Relaxed structures: R-3m Sb2Te3(0001) on F-43m ZnTe(111)B

4 cells of Sb2Te3(0001) on 4 of ZnTe(111)B, with [2-1-10] along [10-1]; the film is strained by +0.5% and +0.5% in the plane and −0.6% along its normal. The learned potential PET-MAD placed the film on the substrate, for up to three pairs of terminations. DFT then relaxed up to 6 Å on each side of the interface, with the rest of the substrate held and the rest of the film rigid, and the same atoms of each slab alone.

The interface (24 Sb, 64 Te and 28 Zn atoms), relaxed in r2SCAN+rVV10:
116
Lattice="8.606 0 0 -4.303 7.453 0 0 0 67.2" pbc="T T F"
Zn 4.298 2.672 7.442
Zn -2.308 6.126 7.441
Zn 2.311 6.12 7.44
Te 4.305 0.005 7.529
Te -0.002 0.243 7.474
Te -1.947 3.61 7.47
Te 1.938 3.608 7.47
Zn 0.003 0.014 10.119
Zn -2.14 3.726 10.117
Zn 2.144 3.726 10.116
Zn 4.305 0.005 10.203
Te 2.147 1.25 11.046
Te 6.461 1.249 11.044
Te 0 4.966 11.045
Te 4.303 4.972 11.014
Zn 2.152 1.242 13.668
Zn 6.455 1.242 13.668
Zn 0 4.969 13.668
Zn 4.303 4.969 13.668
Te 0 2.484 14.546
Te 4.303 2.484 14.546
Te -2.151 6.211 14.546
Te 2.152 6.211 14.546
Zn 0 2.484 17.181
Zn 4.303 2.484 17.181
Zn -2.151 6.211 17.181
Zn 2.152 6.211 17.181
Te 0 0 18.059
Te 4.303 0 18.059
Te -2.151 3.726 18.059
Te 2.151 3.726 18.059
Zn 0 0 20.695
Zn 4.303 0 20.695
Zn -2.151 3.726 20.695
Zn 2.151 3.726 20.695
Te 2.152 1.242 21.573
Te 6.455 1.242 21.573
Te 0 4.969 21.573
Te 4.303 4.969 21.573
Zn 2.152 1.242 24.208
Zn 6.455 1.242 24.208
Zn 0 4.969 24.208
Zn 4.303 4.969 24.208
Te -0.014 2.475 25.076
Te 4.319 2.475 25.075
Te -2.151 6.21 25.118
Te 2.152 6.228 25.076
Zn -0.149 2.401 27.722
Zn 4.44 2.403 27.722
Zn 2.147 6.378 27.723
Zn -2.158 6.213 27.776
Te 2.149 3.726 28.192
Te -2.155 3.739 28.758
Te -4.295 7.447 28.767
Te -0.014 7.447 28.76
Zn 2.141 3.73 30.687
Te 6.446 1.246 31.645
Te 2.145 1.228 31.706
Te -0.023 4.98 31.703
Te 4.311 4.979 31.705
Sb -0.022 2.488 33.345
Sb 4.289 2.491 33.349
Sb 2.136 6.226 33.343
Sb -2.169 6.219 33.849
Te 4.291 0.013 35.429
Te 8.585 0.011 35.439
Te 6.436 3.728 35.43
Te 2.135 3.735 35.469
Sb 2.144 1.245 37.41
Sb 6.447 1.245 37.41
Sb -0.007 4.971 37.41
Sb 4.296 4.971 37.41
Te -0.007 2.487 39.102
Te 4.296 2.487 39.102
Te -2.159 6.214 39.102
Te 2.144 6.214 39.102
Te 4.296 0.003 42.113
Te 8.599 0.003 42.113
Te 2.144 3.729 42.113
Te 6.447 3.729 42.113
Sb 2.144 1.245 43.805
Sb 6.447 1.245 43.805
Sb -0.007 4.971 43.805
Sb 4.296 4.971 43.805
Te -0.007 2.487 45.767
Te 4.296 2.487 45.767
Te -2.159 6.214 45.767
Te 2.144 6.214 45.767
Sb 4.296 0.003 47.73
Sb 8.599 0.003 47.73
Sb 2.144 3.729 47.73
Sb 6.447 3.729 47.73
Te 2.144 1.245 49.422
Te 6.447 1.245 49.422
Te -0.007 4.971 49.422
Te 4.296 4.971 49.422
Te -0.007 2.487 52.433
Te 4.296 2.487 52.433
Te -2.159 6.214 52.433
Te 2.144 6.214 52.433
Sb 4.296 0.003 54.124
Sb 8.599 0.003 54.124
Sb 2.144 3.729 54.124
Sb 6.447 3.729 54.124
Te 2.143 1.248 56.083
Te 6.446 1.248 56.083
Te -0.008 4.974 56.083
Te 4.295 4.974 56.083
Sb -0.008 2.492 58.047
Sb 4.295 2.492 58.047
Sb -2.16 6.219 58.047
Sb 2.143 6.219 58.047
Te 4.298 0.007 59.73
Te 8.601 0.007 59.73
Te 2.146 3.733 59.73
Te 6.449 3.733 59.73

The strained slab of R-3m Sb2Te3(0001) alone (24 Sb and 36 Te atoms), relaxed in r2SCAN+rVV10:
60
Lattice="8.606 0 0 -4.303 7.453 0 0 0 40.96" pbc="T T F"
Te 2.133 1.25 6.519
Te 6.438 1.25 6.519
Te -0.014 4.976 6.519
Te 4.287 4.974 6.518
Sb -0.018 2.496 8.202
Sb 4.287 2.495 8.201
Sb -2.168 6.219 8.2
Sb 2.137 6.221 8.2
Te 4.285 0.009 10.165
Te 8.588 0.009 10.165
Te 2.134 3.736 10.163
Te 6.436 3.736 10.166
Sb 2.133 1.25 12.122
Sb 6.436 1.25 12.122
Sb -0.019 4.977 12.122
Sb 4.284 4.977 12.122
Te -0.019 2.493 13.814
Te 4.284 2.493 13.814
Te -2.17 6.219 13.814
Te 2.133 6.219 13.814
Te 4.284 0.008 16.825
Te 8.587 0.008 16.825
Te 2.133 3.735 16.825
Te 6.436 3.735 16.825
Sb 2.133 1.25 18.517
Sb 6.436 1.25 18.517
Sb -0.019 4.977 18.517
Sb 4.284 4.977 18.517
Te -0.019 2.493 20.479
Te 4.284 2.493 20.479
Te -2.17 6.219 20.479
Te 2.133 6.219 20.479
Sb 4.284 0.008 22.442
Sb 8.587 0.008 22.442
Sb 2.133 3.735 22.442
Sb 6.436 3.735 22.442
Te 2.133 1.25 24.133
Te 6.436 1.25 24.133
Te -0.019 4.977 24.133
Te 4.284 4.977 24.133
Te -0.019 2.493 27.145
Te 4.284 2.493 27.145
Te -2.17 6.219 27.145
Te 2.133 6.219 27.145
Sb 4.284 0.008 28.836
Sb 8.587 0.008 28.836
Sb 2.133 3.735 28.836
Sb 6.436 3.735 28.836
Te 2.132 1.253 30.795
Te 6.435 1.253 30.795
Te -0.02 4.98 30.795
Te 4.283 4.98 30.795
Sb -0.02 2.497 32.759
Sb 4.283 2.497 32.759
Sb -2.171 6.224 32.759
Sb 2.132 6.224 32.759
Te 4.286 0.012 34.442
Te 8.589 0.012 34.442
Te 2.135 3.738 34.442
Te 6.438 3.738 34.442

The interface (24 Sb, 64 Te and 28 Zn atoms), relaxed in r2SCAN+rVV10:
116
Lattice="8.606 0 0 -4.303 7.453 0 0 0 71.68" pbc="T T F"
Te 6.228 3.832 7.731
Zn 6.445 3.729 10.121
Zn 2.162 3.821 11.363
Zn 0.097 7.396 11.357
Zn 4.229 7.4 11.368
Te 2.164 1.238 11.585
Te 6.462 1.397 11.595
Te -0.132 4.882 11.588
Te 4.439 4.893 11.627
Zn 2.154 1.243 14.316
Zn 6.456 1.25 14.289
Zn -0.005 4.965 14.285
Zn 4.31 4.966 14.302
Te 0 2.484 15.137
Te 4.303 2.484 15.137
Te -2.151 6.211 15.137
Te 2.152 6.211 15.137
Zn 0 2.484 17.772
Zn 4.303 2.484 17.772
Zn -2.151 6.211 17.772
Zn 2.152 6.211 17.772
Te 0 0 18.651
Te 4.303 0 18.651
Te -2.151 3.726 18.651
Te 2.151 3.726 18.651
Zn 0 0 21.286
Zn 4.303 0 21.286
Zn -2.151 3.726 21.286
Zn 2.151 3.726 21.286
Te 2.152 1.242 22.164
Te 6.455 1.242 22.164
Te 0 4.969 22.164
Te 4.303 4.969 22.164
Zn 2.152 1.242 24.799
Zn 6.455 1.242 24.799
Zn 0 4.969 24.799
Zn 4.303 4.969 24.799
Te 0 2.484 25.677
Te 4.303 2.484 25.677
Te -2.151 6.211 25.677
Te 2.152 6.211 25.677
Zn -0.012 2.458 28.315
Zn 4.293 2.485 28.308
Zn -2.184 6.222 28.315
Zn 2.161 6.223 28.315
Te -2.144 3.734 29.191
Te 2.125 3.734 29.186
Te -0.011 7.434 29.189
Te 4.293 7.451 29.174
Zn 4.279 0.578 31.742
Zn 2.635 3.431 31.738
Zn 5.933 3.434 31.742
Zn 4.283 7.446 31.8
Te 2.074 1.208 32.891
Te 6.489 1.204 32.886
Te 4.281 5.025 32.892
Te -0.04 2.494 36.028
Te 4.262 2.467 36.037
Te -2.17 6.181 36.025
Te 2.087 6.177 36.026
Sb 2.093 3.717 37.722
Sb 6.397 3.719 37.715
Sb -0.057 7.442 37.714
Sb 4.242 7.447 37.715
Te 2.095 1.22 39.683
Te 6.418 1.222 39.679
Te -0.048 4.955 39.696
Te 4.257 4.966 39.683
Sb -0.052 2.473 41.659
Sb 4.251 2.473 41.659
Sb -2.204 6.199 41.659
Sb 2.099 6.199 41.659
Te 2.099 3.715 43.351
Te 6.402 3.715 43.351
Te -0.052 7.441 43.351
Te 4.251 7.441 43.351
Te 2.099 1.23 46.362
Te 6.402 1.23 46.362
Te -0.052 4.957 46.362
Te 4.251 4.957 46.362
Sb -0.052 2.473 48.054
Sb 4.251 2.473 48.054
Sb -2.204 6.199 48.054
Sb 2.099 6.199 48.054
Te 2.099 3.715 50.016
Te 6.402 3.715 50.016
Te -0.052 7.441 50.016
Te 4.251 7.441 50.016
Sb 2.099 1.23 51.979
Sb 6.402 1.23 51.979
Sb -0.052 4.957 51.979
Sb 4.251 4.957 51.979
Te -0.052 2.473 53.67
Te 4.251 2.473 53.67
Te -2.204 6.199 53.67
Te 2.099 6.199 53.67
Te 2.099 3.715 56.682
Te 6.402 3.715 56.682
Te -0.052 7.441 56.682
Te 4.251 7.441 56.682
Sb 2.099 1.23 58.373
Sb 6.402 1.23 58.373
Sb -0.052 4.957 58.373
Sb 4.251 4.957 58.373
Te -0.053 2.475 60.332
Te 4.25 2.475 60.332
Te -2.204 6.202 60.332
Te 2.099 6.202 60.332
Sb 2.099 3.72 62.296
Sb 6.402 3.72 62.296
Sb -0.053 7.446 62.296
Sb 4.25 7.446 62.296
Te 2.102 1.234 63.979
Te 6.405 1.234 63.979
Te -0.05 4.961 63.979
Te 4.253 4.961 63.979
